Relaxed point defects in SnSi2N4 (R-3)

Each is one defect in a periodic cell, named by the atoms that it adds and removes. Nearby atoms may have rearranged, and its site needn't be the most stable one. Unless it was free, the lattice is the bulk crystal's, which may come from another functional.

N in place of one Sn atom (N49Si24Sn11, charge +1), loosely relaxed in r2SCAN:
84
Lattice="6.9297 4.0009 -6.1394 -6.9297 4.0009 -6.1394 0 8.0018 6.1394" pbc="T T T"
N -1.882 6.504 -9.932
Si 2.857 7.917 -8.465
Si -1.472 5.735 -8.424
N 2.076 9.421 -8.36
Si -1.269 10.451 -8.429
N -2.241 9.063 -8.207
N 0.269 5.695 -8.145
N -2.159 6.54 -7.077
N -0.145 10.44 -7.101
Si 1.55 10.269 -6.994
Si -2.807 8.124 -6.892
N 2.485 7.208 -6.807
Si 1.316 5.702 -6.745
N 3 8.103 -5.819
N 4.645 5.211 -5.594
N -4.779 5.283 -5.596
N 4.356 8.123 -5.565
N 2.226 9.292 -5.536
N 0.043 13.388 -5.542
N -2.353 3.809 -5.4
Si 5.634 6.563 -5.409
N -2.317 8.849 -5.39
Sn -1.197 10.567 -5.375
Si -4.08 3.676 -5.343
Sn -1.624 5.702 -5.33
N 0.413 5.709 -5.301
N -2.454 12.146 -5.35
Si -1.69 13.712 -5.308
Sn -5.382 6.336 -3.941
N 6.412 6.504 -3.871
Si -2.876 8.296 -3.864
Si 1.797 10.173 -3.871
N 2.456 11.778 -3.887
N -4.566 3.08 -3.767
N 2.056 3.907 -3.841
Sn 4.014 4.348 -3.827
Si 1.208 5.427 -3.787
N -4.612 8.202 -3.825
Sn 1.189 13.383 -3.802
N 0.046 10.486 -3.709
N -2.274 6.665 -3.622
N 2.459 6.516 -3.497
N 0.034 5.404 -2.489
N -2.311 9.303 -2.545
N 2.307 9.296 -2.497
N -2 12.063 -2.365
Sn -1.175 2.562 -2.334
N -2.397 4.173 -2.317
Si -1.651 5.731 -2.295
Si 2.865 7.621 -2.294
N 4.595 7.792 -2.258
N -6.545 9.589 -2.282
Si -1.098 10.569 -2.337
Sn -4.04 11.722 -2.289
N 4.637 12.848 -2.332
Sn 5.269 9.68 -2.241
Si 1.616 2.291 -0.789
Sn 1.156 5.433 -0.766
N -1.918 6.488 -0.761
Sn -2.852 8.328 -0.81
Si -5.776 9.376 -0.753
N -0.37 10.377 -0.784
Sn 1.692 10.363 -0.795
N 2.363 12.327 -0.773
Si 4.093 12.293 -0.789
N 2.408 3.833 -0.743
N 2.277 7.134 -0.719
N -4.833 7.893 -0.725
N -0.131 2.672 -0.56
N -4.58 10.665 -0.551
N 4.629 10.643 -0.538
Si -1.248 10.472 0.729
Si -1.609 5.754 0.757
Si 2.762 7.851 0.769
N 0.054 5.367 0.984
N -2.274 9.101 0.957
N 2.113 9.432 0.953
N -2.122 6.57 2.139
N 2.219 6.9 2.105
N -0.187 10.506 2.069
Si 1.195 5.523 2.32
Si -2.776 8.149 2.295
Si 1.503 10.295 2.299
N 1.82 9.502 3.83

N in place of one Sn atom (N49Si24Sn11, charge -1), loosely relaxed in r2SCAN:
84
Lattice="6.9297 4.0009 -6.1394 -6.9297 4.0009 -6.1394 0 8.0018 6.1394" pbc="T T T"
N -1.899 6.529 -9.931
Si -1.468 5.748 -8.435
Si 2.815 7.929 -8.438
Si -1.233 10.451 -8.415
N 0.265 5.671 -8.154
N -2.153 9.029 -8.191
N -2.148 6.533 -7.069
N -0.112 10.474 -7.09
Si 1.599 10.29 -6.959
N 2.421 7.194 -6.878
Si -2.786 8.122 -6.893
Si 1.35 5.727 -6.762
N 2.876 7.951 -5.663
N 4.663 5.227 -5.597
N -4.762 5.313 -5.598
N 4.484 8.088 -5.554
N 2.225 9.373 -5.552
N 0.039 13.4 -5.546
N -2.358 3.81 -5.416
Si 5.583 6.662 -5.395
N -2.311 8.864 -5.393
Sn -1.181 10.583 -5.379
Si -4.092 3.7 -5.339
Sn -1.596 5.695 -5.327
N 0.439 5.717 -5.299
N -2.454 12.157 -5.321
Si -1.695 13.73 -5.3
N 2.041 3.863 -3.885
Sn -5.393 6.349 -3.939
N 6.422 6.52 -3.862
Si -2.876 8.308 -3.87
Si 1.797 10.132 -3.934
N 2.456 11.762 -3.877
N -4.605 3.111 -3.779
Sn 3.969 4.437 -3.813
Si 1.207 5.385 -3.776
N -4.61 8.217 -3.843
Sn 1.203 13.378 -3.805
N 0.041 10.496 -3.698
N -2.256 6.687 -3.635
N 2.504 6.339 -3.33
N 0.009 5.374 -2.499
N -2.321 9.318 -2.545
N 2.295 9.251 -2.53
N -2.431 4.184 -2.385
N -2.002 12.073 -2.36
Sn -1.2 2.589 -2.31
Si -1.675 5.725 -2.305
Si 2.879 7.579 -2.277
N -6.554 9.605 -2.292
Sn 5.253 9.668 -2.266
Si -1.101 10.58 -2.338
Sn -4.034 11.73 -2.279
N 4.644 12.839 -2.334
N -4.833 5.471 -2.223
N 4.602 7.768 -2.195
Si 1.608 2.301 -0.798
N 2.425 3.84 -0.773
Sn 1.161 5.441 -0.793
N -1.902 6.495 -0.78
Sn -2.835 8.309 -0.81
Si -5.777 9.399 -0.763
Sn 1.701 10.35 -0.825
N -0.373 10.372 -0.783
N 2.365 12.31 -0.78
Si 4.1 12.301 -0.779
N 2.282 7.139 -0.692
N -4.824 7.941 -0.74
N -0.122 2.675 -0.554
N 4.626 10.638 -0.548
N -4.607 10.706 -0.549
Si -1.643 5.659 0.72
Si -1.26 10.467 0.732
Si 2.764 7.852 0.784
N 2.087 9.416 0.938
N 0.071 5.387 0.967
N -2.291 9.104 0.958
N -2.109 6.557 2.108
N 2.224 6.908 2.121
N -0.212 10.488 2.08
Si 1.189 5.534 2.306
Si -2.773 8.128 2.291
Si 1.483 10.274 2.285
N 1.817 9.499 3.823

N in place of one Sn atom (N49Si24Sn11, charge -3), loosely relaxed in r2SCAN:
84
Lattice="6.9297 4.0009 -6.1394 -6.9297 4.0009 -6.1394 0 8.0018 6.1394" pbc="T T T"
N -1.889 6.481 -9.927
Si -1.317 10.538 -8.526
Si -1.481 5.741 -8.403
Si 2.878 7.944 -8.256
N -2.16 9.074 -8.215
N 2.031 9.446 -8.222
N 0.249 5.636 -8.138
N -0.231 10.817 -7.289
N -2.101 6.599 -7.051
N 2.658 6.792 -7.012
Si -2.747 8.178 -6.881
Si 1.4 10.4 -6.927
Si 1.382 5.597 -6.79
N 3.196 7.98 -6.189
N 4.672 7.934 -5.745
N 4.725 5.112 -5.616
N -4.672 5.365 -5.579
Si 5.674 6.544 -5.46
N 0.074 13.441 -5.535
N -2.352 3.8 -5.369
N -2.272 8.909 -5.375
N 1.173 9.74 -5.397
Sn -0.935 10.518 -5.359
Si -4.084 3.725 -5.296
N 0.44 5.629 -5.335
Sn -1.599 5.69 -5.328
N -2.365 12.079 -5.322
Si -1.663 13.665 -5.302
N 2.06 3.846 -3.878
Sn -5.369 6.284 -3.86
N 6.443 6.473 -3.92
Si -2.851 8.332 -3.858
Si 1.541 10.308 -3.857
Sn 4.003 4.383 -3.825
Si 1.215 5.366 -3.811
N -4.586 8.18 -3.848
N 2.443 11.818 -3.822
Sn 1.223 13.46 -3.78
N -4.621 3.206 -3.742
N -2.21 6.712 -3.625
N 2.483 6.369 -3.425
N -0.077 10.824 -3.441
N 2.112 9.259 -2.575
N -2.385 4.185 -2.479
N 0.049 5.385 -2.503
N -2.336 9.33 -2.5
Si 2.809 7.642 -2.394
N 4.512 7.838 -2.41
N 1.877 1.516 -2.315
Sn -1.226 2.543 -2.279
Si -1.638 5.71 -2.316
N -6.51 9.672 -2.309
Sn 5.295 9.67 -2.298
Sn -4.102 11.714 -2.269
N 4.699 12.729 -2.332
Si -1.204 10.667 -2.207
N -2.12 12.121 -2.199
Si 1.681 2.313 -0.795
N 2.465 3.871 -0.782
Sn 1.203 5.473 -0.805
N -1.878 6.456 -0.783
N -4.802 7.985 -0.777
Sn -2.818 8.267 -0.79
Si -5.758 9.423 -0.751
Sn 1.626 10.243 -0.811
N 2.356 12.153 -0.768
Si 4.09 12.209 -0.787
N 2.322 7.175 -0.744
N -0.435 10.352 -0.694
N -0.04 2.563 -0.592
N 4.64 10.553 -0.557
N -4.628 10.749 -0.514
Si -1.603 5.548 0.68
Si 2.859 7.822 0.763
Si -1.282 10.448 0.805
N 0.122 5.392 0.956
N -2.308 9.078 0.99
N 2.115 9.367 0.961
N -2.159 6.473 2.042
N 2.282 6.873 2.094
N -0.199 10.441 2.124
Si 1.234 5.513 2.29
Si -2.791 8.064 2.29
Si 1.503 10.254 2.293

N in place of one Sn atom (N49Si24Sn11, charge -5), loosely relaxed in r2SCAN:
84
Lattice="6.9297 4.0009 -6.1394 -6.9297 4.0009 -6.1394 0 8.0018 6.1394" pbc="T T T"
Si -1.307 10.531 -8.523
Si -1.448 5.748 -8.44
Si 2.866 7.954 -8.316
N -2.147 9.058 -8.218
N 2.101 9.496 -8.189
N 0.247 5.75 -8.116
N -0.23 10.758 -7.28
N -2.12 6.573 -7.068
N 2.645 6.947 -6.953
Si -2.724 8.162 -6.883
Si 1.404 10.412 -6.901
Si 1.337 5.748 -6.786
N -0.442 13.704 -6.354
N 3.211 8.005 -5.973
N 4.72 7.932 -5.683
N 4.716 5.115 -5.614
N -4.646 5.354 -5.583
N -2.337 3.78 -5.356
Si 5.7 6.529 -5.439
N -2.222 8.88 -5.372
N 1.174 9.756 -5.38
Si -1.847 13.724 -5.41
Si -4.076 3.708 -5.275
Sn -1.597 5.677 -5.336
N 0.435 5.748 -5.294
Sn -0.938 10.541 -5.338
N -2.39 12.09 -5.317
N -4.536 10.817 -4.084
N 2.031 3.82 -3.904
Sn -5.333 6.258 -3.852
N 6.478 6.421 -3.907
N -4.521 8.129 -3.922
Sn 1.16 13.418 -3.894
Sn 3.974 4.387 -3.822
Si 1.219 5.365 -3.812
Si -2.805 8.307 -3.848
Si 1.559 10.272 -3.821
N -1.934 14.481 -3.833
N -4.582 3.253 -3.708
N 2.513 11.709 -3.663
N -2.18 6.691 -3.607
N 2.519 6.31 -3.377
N -0.084 10.75 -3.423
N 2.045 9.174 -2.566
N 0.054 5.379 -2.507
N -2.333 9.304 -2.465
N -6.361 9.661 -2.48
N -2.374 4.197 -2.397
Si 2.853 7.637 -2.395
N 4.554 7.853 -2.418
Si -1.624 5.717 -2.277
Sn -4.077 11.677 -2.291
N 4.7 12.741 -2.278
Sn -1.233 2.543 -2.244
Si -1.181 10.644 -2.166
N -2.09 12.114 -2.206
Sn 5.438 9.672 -2.115
Sn 1.253 5.463 -0.861
Si 1.702 2.291 -0.798
N 2.488 3.85 -0.812
N 2.382 7.138 -0.754
Si -5.814 9.486 -0.838
Sn 1.774 10.298 -0.803
Si 3.96 12.274 -0.775
N -1.859 6.47 -0.741
N -4.86 8.019 -0.74
Sn -2.866 8.263 -0.744
N -0.391 10.344 -0.665
N 2.249 12.307 -0.739
N -0.018 2.539 -0.578
N 4.112 10.544 -0.562
N -4.622 10.752 -0.51
Si -1.541 5.549 0.73
Si 2.858 7.805 0.751
Si -1.268 10.416 0.814
N 0.197 5.367 0.886
N -2.312 9.053 1.037
N 2.023 9.295 0.981
N -2.011 6.457 2.127
Si 1.329 5.477 2.191
N -0.22 10.436 2.16
Si 1.478 10.221 2.297
Si -2.759 7.994 2.354
N 1.883 9.487 3.822

N in place of one Sn atom (N49Si24Sn11, charge -7), loosely relaxed in r2SCAN:
84
Lattice="6.9297 4.0009 -6.1394 -6.9297 4.0009 -6.1394 0 8.0018 6.1394" pbc="T T T"
N -1.998 6.555 -10.023
N -0.366 10.351 -9.932
Si -1.474 5.759 -8.559
Si -1.237 10.395 -8.399
N 0.227 5.682 -8.321
N -2.255 9.032 -8.305
Si 2.74 7.878 -8.234
N 2.099 9.475 -8.142
N -2.184 6.514 -7.193
N 2.425 6.847 -7.016
Si -2.83 8.077 -7.015
N -0.271 10.413 -7.022
Si 1.302 5.663 -6.938
Si 1.443 10.266 -6.761
N 4.713 5.193 -5.627
N -4.709 5.366 -5.62
N -2.324 8.694 -5.556
N -0.174 13.289 -5.603
N -2.417 3.79 -5.405
N 0.341 5.624 -5.429
Sn -1.693 5.699 -5.409
N -2.542 12.117 -5.402
Si -1.806 13.667 -5.35
Si -4.157 3.694 -5.263
Si 5.789 6.504 -5.336
N 1.803 9.524 -5.34
N 4.878 8.038 -5.17
Sn -1.242 10.494 -5.18
N 4.016 7.638 -4.286
N 1.991 3.883 -3.989
Sn 1.288 13.519 -4
Sn 3.911 4.419 -3.91
Si 1.074 5.344 -3.886
Si -2.807 8.337 -3.94
Si 1.765 10.375 -3.939
Sn -5.216 6.281 -3.797
N -4.551 8.219 -3.84
N 2.585 11.915 -3.809
N -4.68 3.371 -3.663
N -2.293 6.651 -3.632
N 0.178 10.967 -3.599
N -2.002 9.661 -3.294
N 2.235 6.316 -3.216
N -0.092 5.242 -2.566
N 2.303 9.374 -2.586
Si 2.876 7.712 -2.524
N -2.026 12.183 -2.466
N 1.778 1.568 -2.389
Si -1.07 10.789 -2.433
Sn -1.2 2.619 -2.305
Si -1.736 5.684 -2.261
N -6.492 9.629 -2.293
N -2.483 4.153 -2.232
N 4.634 7.765 -2.229
Sn 5.319 9.68 -2.229
Sn -4.063 11.64 -2.22
Sn 1.245 5.562 -0.996
Si 1.631 2.306 -0.854
N 2.387 3.865 -0.89
Sn -2.946 8.376 -0.913
Sn 1.622 10.308 -0.885
N 2.245 7.307 -0.837
N -0.448 10.435 -0.834
N 2.322 12.214 -0.793
Si 4.045 12.307 -0.816
N -1.868 6.426 -0.733
N -4.969 7.872 -0.687
Si -5.856 9.3 -0.664
N -0.076 2.589 -0.558
N 4.555 10.63 -0.581
N -4.814 10.331 0.174
Si -1.458 5.736 0.745
Si 2.704 7.874 0.708
Si -1.313 10.452 0.692
N 0.227 5.432 0.881
N 2.01 9.429 0.903
N -2.185 9.038 0.972
N 2.201 6.94 2.005
N -0.255 10.549 2.047
N -1.999 6.566 2.134
Si 1.433 10.294 2.248
Si 1.277 5.557 2.268
Si -2.678 8.148 2.299
N -2.179 8.817 3.836

N in place of one Sn atom (N49Si24Sn11, charge +2, atomic moments summing to 0.7 μB), loosely relaxed in r2SCAN:
84
Lattice="6.9297 4.0009 -6.1394 -6.9297 4.0009 -6.1394 0 8.0018 6.1394" pbc="T T T"
Si 2.859 7.914 -8.49
Si -1.455 5.711 -8.41
N 2.075 9.413 -8.371
Si -1.292 10.457 -8.447
N -2.361 9.119 -8.245
N 0.278 5.681 -8.132
N -2.138 6.574 -7.096
N -0.169 10.407 -7.125
Si 1.527 10.262 -7.018
Si -2.838 8.136 -6.898
N 2.501 7.219 -6.815
Si 1.329 5.702 -6.745
N 3.009 8.145 -5.875
N 4.637 5.21 -5.589
N -4.772 5.281 -5.601
N 4.319 8.133 -5.565
N 2.205 9.274 -5.547
N 0.053 13.368 -5.545
N -2.346 3.824 -5.402
Si 5.658 6.532 -5.413
N -2.337 8.85 -5.398
Sn -1.193 10.55 -5.377
N -2.449 12.133 -5.353
Si -4.074 3.674 -5.349
Sn -1.625 5.723 -5.334
N 0.437 5.746 -5.285
Si -1.67 13.682 -5.324
Sn 4.093 4.24 -3.862
Sn -5.376 6.334 -3.95
N 6.412 6.491 -3.873
Si -2.882 8.294 -3.865
Si 1.789 10.19 -3.861
N 2.458 11.783 -3.879
N -4.564 3.071 -3.779
N 2.103 3.918 -3.831
Si 1.185 5.371 -3.779
N -4.618 8.203 -3.827
Sn 1.187 13.381 -3.798
N -1.835 14.462 -3.796
N 0.043 10.476 -3.714
N -2.267 6.669 -3.619
N 2.404 6.568 -3.468
N 0.038 5.397 -2.48
N -2.316 9.298 -2.546
N 2.288 9.298 -2.492
N -2.005 12.057 -2.354
Sn -1.175 2.565 -2.341
N -2.4 4.173 -2.32
Si -1.651 5.727 -2.296
N 4.593 7.811 -2.261
N -6.536 9.582 -2.274
Si -1.106 10.563 -2.34
Sn -4.04 11.715 -2.276
N 4.639 12.851 -2.329
Si 2.877 7.672 -2.223
Sn 5.292 9.701 -2.243
Si 1.617 2.282 -0.793
N -1.918 6.484 -0.76
Sn -2.859 8.33 -0.808
N -0.376 10.376 -0.788
Sn 1.673 10.372 -0.785
N 2.367 12.322 -0.764
Si 4.094 12.292 -0.792
N 2.389 3.831 -0.74
Sn 1.146 5.437 -0.749
N 2.277 7.144 -0.692
N -4.837 7.873 -0.726
Si -5.766 9.365 -0.749
N -0.131 2.663 -0.565
N 4.639 10.643 -0.532
N -4.574 10.655 -0.547
Si -1.248 10.481 0.726
Si -1.603 5.776 0.763
Si 2.767 7.856 0.796
N 0.05 5.371 0.997
N -2.27 9.106 0.96
N 2.132 9.448 0.961
N -2.127 6.575 2.142
N 2.219 6.903 2.12
N -0.176 10.538 2.061
Si 1.198 5.527 2.33
Si -2.776 8.156 2.296
Si 1.51 10.302 2.306
N 1.829 9.504 3.826

N in place of one Sn atom (N49Si24Sn11, charge -2, atomic moments summing to 0.7 μB), loosely relaxed in r2SCAN:
84
Lattice="6.9297 4.0009 -6.1394 -6.9297 4.0009 -6.1394 0 8.0018 6.1394" pbc="T T T"
N -1.884 6.479 -9.932
Si -1.319 10.532 -8.526
Si -1.477 5.754 -8.401
Si 2.824 7.886 -8.416
N -2.173 9.074 -8.219
N 2.029 9.403 -8.226
N 0.264 5.689 -8.134
N -0.23 10.805 -7.292
N -2.114 6.6 -7.053
N 2.686 6.912 -6.958
Si -2.754 8.181 -6.88
Si 1.397 10.381 -6.933
Si 1.391 5.651 -6.782
N 3.253 7.882 -5.912
N 4.648 7.903 -5.678
N 4.729 5.101 -5.61
N -4.704 5.343 -5.574
N 0.067 13.436 -5.56
Si 5.713 6.489 -5.456
N -2.263 8.906 -5.376
N 1.176 9.717 -5.4
Sn -0.938 10.519 -5.363
Si -4.087 3.707 -5.319
N -2.354 3.805 -5.347
Sn -1.596 5.696 -5.334
N 0.445 5.659 -5.335
N -2.37 12.079 -5.333
Si -1.671 13.663 -5.31
N 2.058 3.856 -3.879
Sn -5.346 6.305 -3.855
N 6.46 6.459 -3.915
Si -2.842 8.335 -3.859
Si 1.551 10.3 -3.864
N -4.632 3.13 -3.776
Sn 4.004 4.361 -3.823
Si 1.21 5.375 -3.809
N -4.579 8.194 -3.846
N 2.457 11.805 -3.84
Sn 1.171 13.378 -3.795
N -2.237 6.696 -3.624
N -0.058 10.88 -3.454
N 2.462 6.4 -3.437
N 2.111 9.275 -2.564
N 0.028 5.365 -2.508
N -2.302 9.324 -2.507
N -2.421 4.173 -2.42
Si 2.801 7.653 -2.387
N 4.511 7.834 -2.427
N 1.87 1.519 -2.315
Sn -1.216 2.545 -2.3
Si -1.658 5.703 -2.316
N -6.514 9.665 -2.317
Sn 5.298 9.661 -2.286
Sn -4.097 11.722 -2.282
N 4.696 12.748 -2.337
Si -1.191 10.681 -2.215
N -2.113 12.131 -2.199
Si 1.678 2.313 -0.794
N 2.458 3.87 -0.77
Sn 1.197 5.472 -0.816
N -1.903 6.433 -0.773
N -4.799 7.965 -0.795
Sn -2.816 8.271 -0.796
Si -5.753 9.411 -0.768
Sn 1.64 10.285 -0.806
N 2.368 12.212 -0.775
Si 4.101 12.215 -0.795
N 2.315 7.172 -0.747
N -0.42 10.381 -0.701
N -0.051 2.585 -0.6
N 4.626 10.556 -0.562
N -4.609 10.73 -0.534
Si -1.597 5.582 0.708
Si 2.852 7.828 0.755
Si -1.274 10.455 0.792
N 0.115 5.379 0.951
N -2.29 9.076 0.979
N 2.124 9.383 0.955
N -2.155 6.478 2.062
N 2.274 6.881 2.087
N -0.195 10.456 2.113
Si 1.232 5.52 2.286
Si -2.783 8.074 2.285
Si 1.506 10.26 2.29

N in place of one Sn atom (N49Si24Sn11, charge -4, atomic moments summing to 0.7 μB), loosely relaxed in r2SCAN:
84
Lattice="6.9297 4.0009 -6.1394 -6.9297 4.0009 -6.1394 0 8.0018 6.1394" pbc="T T T"
Si -1.316 10.532 -8.521
Si -1.447 5.754 -8.437
Si 2.863 7.932 -8.388
N -2.159 9.063 -8.22
N 2.086 9.462 -8.193
N 0.256 5.78 -8.111
N -0.234 10.75 -7.278
N -2.131 6.573 -7.069
N 2.7 6.986 -6.914
Si -2.73 8.164 -6.882
Si 1.397 10.409 -6.907
Si 1.331 5.762 -6.778
N -0.44 13.701 -6.35
N 3.268 7.88 -5.835
N 4.678 7.904 -5.654
N 4.728 5.103 -5.611
N -4.67 5.341 -5.575
Si 5.73 6.484 -5.449
N -2.22 8.875 -5.371
N 1.215 9.738 -5.389
Si -1.847 13.72 -5.406
Si -4.072 3.698 -5.29
N -2.335 3.785 -5.35
Sn -1.599 5.684 -5.34
N 0.434 5.765 -5.294
Sn -0.946 10.537 -5.342
N -2.393 12.087 -5.322
N 2.031 3.835 -3.896
Sn -5.326 6.273 -3.85
N 6.479 6.427 -3.908
N -4.526 8.138 -3.922
Sn 1.137 13.386 -3.899
Sn 3.979 4.37 -3.82
Si 1.22 5.382 -3.812
Si -2.806 8.309 -3.848
Si 1.566 10.271 -3.828
N -1.931 14.481 -3.831
N -4.569 3.209 -3.723
N 2.508 11.718 -3.664
N -2.201 6.682 -3.605
N 2.517 6.351 -3.415
N -0.081 10.75 -3.442
N 2.05 9.19 -2.56
N 0.053 5.396 -2.505
N -2.323 9.298 -2.466
N -6.373 9.665 -2.484
N -2.376 4.193 -2.361
Si 2.847 7.648 -2.391
N 4.551 7.858 -2.427
Sn -1.222 2.533 -2.268
Si -1.626 5.72 -2.279
Sn -4.072 11.682 -2.299
N 4.701 12.747 -2.28
Si -1.174 10.644 -2.176
N -2.082 12.116 -2.21
Sn 5.434 9.671 -2.103
Sn 1.247 5.463 -0.854
Si 1.704 2.291 -0.799
N 2.482 3.851 -0.803
N 2.375 7.138 -0.758
N -4.863 8.013 -0.762
Si -5.818 9.485 -0.849
Sn 1.78 10.317 -0.801
Si 3.971 12.272 -0.777
N -1.897 6.446 -0.729
Sn -2.872 8.272 -0.744
N -0.38 10.358 -0.675
N 2.262 12.337 -0.735
N -0.023 2.56 -0.588
N 4.114 10.546 -0.562
N -4.614 10.742 -0.52
Si 2.854 7.81 0.747
Si -1.547 5.584 0.758
Si -1.261 10.422 0.801
N 0.174 5.354 0.886
N -2.302 9.053 1.032
N 2.033 9.308 0.978
N 2.381 6.821 2.049
N -2.028 6.462 2.142
N -0.212 10.448 2.145
Si 1.319 5.482 2.191
Si 1.485 10.23 2.295
Si -2.765 8.007 2.354
N 1.88 9.49 3.822

N in place of one Sn atom (N49Si24Sn11, charge -6, atomic moments summing to 0.7 μB), loosely relaxed in r2SCAN:
84
Lattice="6.9297 4.0009 -6.1394 -6.9297 4.0009 -6.1394 0 8.0018 6.1394" pbc="T T T"
N 2.159 7.186 -9.971
Si -1.542 5.718 -8.459
Si 2.654 7.798 -8.353
Si -1.315 10.459 -8.449
N -2.326 9.067 -8.325
N 0.134 5.65 -8.173
N 2.037 9.427 -8.176
N -2.269 6.53 -7.163
N 2.376 6.789 -7.11
N -0.281 10.559 -7.149
Si -2.885 8.12 -7.007
Si 1.299 5.583 -6.869
Si 1.382 10.343 -6.839
N 4.732 5.131 -5.639
N -4.697 5.407 -5.576
N -2.298 8.699 -5.562
N 0.056 13.507 -5.601
N -2.395 3.801 -5.374
N 0.348 5.546 -5.382
Sn -1.685 5.725 -5.389
Si -1.657 13.647 -5.364
Si -4.141 3.726 -5.326
Si 5.719 6.521 -5.345
N 1.317 9.654 -5.306
N -2.327 12.073 -5.291
N 4.78 7.992 -5.174
Sn -1.012 10.362 -5.201
N 3.705 7.527 -4.42
N 2.058 3.902 -3.893
Sn 4.033 4.281 -3.937
Si -2.735 8.334 -3.93
Si 1.696 10.447 -3.88
N 2.605 11.917 -3.888
Si 1.025 5.288 -3.816
Sn -5.274 6.341 -3.794
N 6.516 6.338 -3.819
N -4.501 8.24 -3.834
Sn 1.137 13.328 -3.79
N -1.918 14.457 -3.848
N -2.249 6.651 -3.612
N 0.198 11.244 -3.454
N -1.759 9.591 -3.326
N 1.872 6.463 -3.015
Si 2.91 7.761 -2.711
N 2.269 9.406 -2.621
N -0.169 4.99 -2.53
N -2.595 4.107 -2.368
N -6.478 9.618 -2.353
Si -1.044 10.786 -2.362
N 1.816 1.553 -2.298
Sn -1.192 2.673 -2.305
Si -1.777 5.599 -2.276
Sn 5.326 9.662 -2.277
Sn -4.114 11.757 -2.27
N 4.59 7.808 -2.185
N -2.133 12.111 -2.233
Sn 1.25 5.703 -1.039
N 2.336 3.928 -0.851
Sn -2.81 8.292 -0.947
Si 1.605 2.375 -0.774
Si -5.753 9.39 -0.772
Sn 1.677 10.186 -0.817
N -0.399 10.412 -0.785
N 2.336 12.139 -0.784
Si 4.069 12.264 -0.836
N -1.907 6.33 -0.732
N 2.325 7.399 -0.733
N -4.882 7.934 -0.687
N 4.631 10.589 -0.579
N -4.67 10.774 -0.557
N -0.108 2.581 -0.538
Si -1.28 10.455 0.718
Si -1.488 5.623 0.766
Si 2.899 7.876 0.775
N 0.235 5.46 0.869
N -2.225 9.072 0.941
N 2.194 9.443 1.019
N -2.02 6.56 2.102
N 2.297 6.928 2.107
N -0.198 10.464 2.062
Si 1.29 5.542 2.233
Si -2.66 8.156 2.278
Si 1.491 10.301 2.294
N -2.173 8.816 3.818

N in place of one Sn atom (N49Si24Sn11, charge -8, atomic moments summing to 0.7 μB), loosely relaxed in r2SCAN:
84
Lattice="6.9297 4.0009 -6.1394 -6.9297 4.0009 -6.1394 0 8.0018 6.1394" pbc="T T T"
N -1.993 6.574 -10.018
N -0.38 10.343 -9.917
Si -1.476 5.77 -8.558
Si -1.243 10.418 -8.375
N 0.226 5.68 -8.325
Si 2.732 7.873 -8.252
N -2.26 9.044 -8.294
N 2.105 9.476 -8.149
N -2.178 6.527 -7.188
N 2.421 6.834 -7.04
Si -2.84 8.086 -7.011
N -0.255 10.379 -7.007
Si 1.306 5.646 -6.946
Si 1.451 10.26 -6.762
N 4.736 5.173 -5.64
N -4.708 5.375 -5.622
N -0.17 13.299 -5.613
N -2.334 8.701 -5.549
N -2.417 3.789 -5.412
N 0.344 5.622 -5.431
Sn -1.696 5.702 -5.405
Si -4.161 3.7 -5.276
Si 5.736 6.551 -5.309
N 1.816 9.527 -5.341
N -2.537 12.131 -5.332
Si -1.805 13.679 -5.344
N 4.849 8.039 -5.169
Sn -1.244 10.502 -5.18
N 3.874 7.508 -4.348
N 1.994 3.881 -4.002
Sn 1.285 13.516 -4.007
Sn 3.905 4.468 -3.912
Si 1.057 5.323 -3.879
Si -2.807 8.341 -3.929
Si 1.777 10.383 -3.945
Sn -5.243 6.285 -3.799
N -4.552 8.219 -3.837
N 2.595 11.926 -3.822
N -4.705 3.379 -3.681
N -2.282 6.659 -3.626
N 0.188 10.979 -3.599
N -1.988 9.664 -3.289
N 2.191 6.276 -3.126
N -0.114 5.204 -2.568
Si 2.975 7.717 -2.647
N 2.333 9.378 -2.617
N 1.761 1.581 -2.379
Si -1.059 10.797 -2.428
N -2.02 12.189 -2.441
Sn -1.192 2.63 -2.286
N -2.501 4.145 -2.277
Si -1.748 5.671 -2.257
N -6.478 9.636 -2.3
Sn 5.327 9.664 -2.235
Sn -4.067 11.652 -2.22
N 4.664 7.778 -2.087
Sn 1.272 5.618 -1.032
N 2.379 3.877 -0.888
Sn -2.929 8.347 -0.915
Sn 1.649 10.268 -0.896
Si 1.612 2.327 -0.843
N 2.266 7.358 -0.845
N -0.432 10.435 -0.833
N 2.323 12.197 -0.802
Si 4.052 12.298 -0.819
N -1.88 6.402 -0.723
N -4.964 7.87 -0.691
Si -5.848 9.302 -0.676
N 4.554 10.622 -0.586
N -0.09 2.598 -0.531
N -4.804 10.33 0.161
Si 2.715 7.878 0.71
Si -1.306 10.453 0.689
Si -1.475 5.671 0.76
N 0.234 5.442 0.858
N 2.013 9.431 0.917
N -2.176 9.036 0.964
N 2.207 6.94 2.009
N -1.988 6.568 2.135
N -0.258 10.551 2.051
Si 1.273 5.558 2.247
Si -2.663 8.146 2.296
Si 1.431 10.298 2.251
N -2.173 8.82 3.833
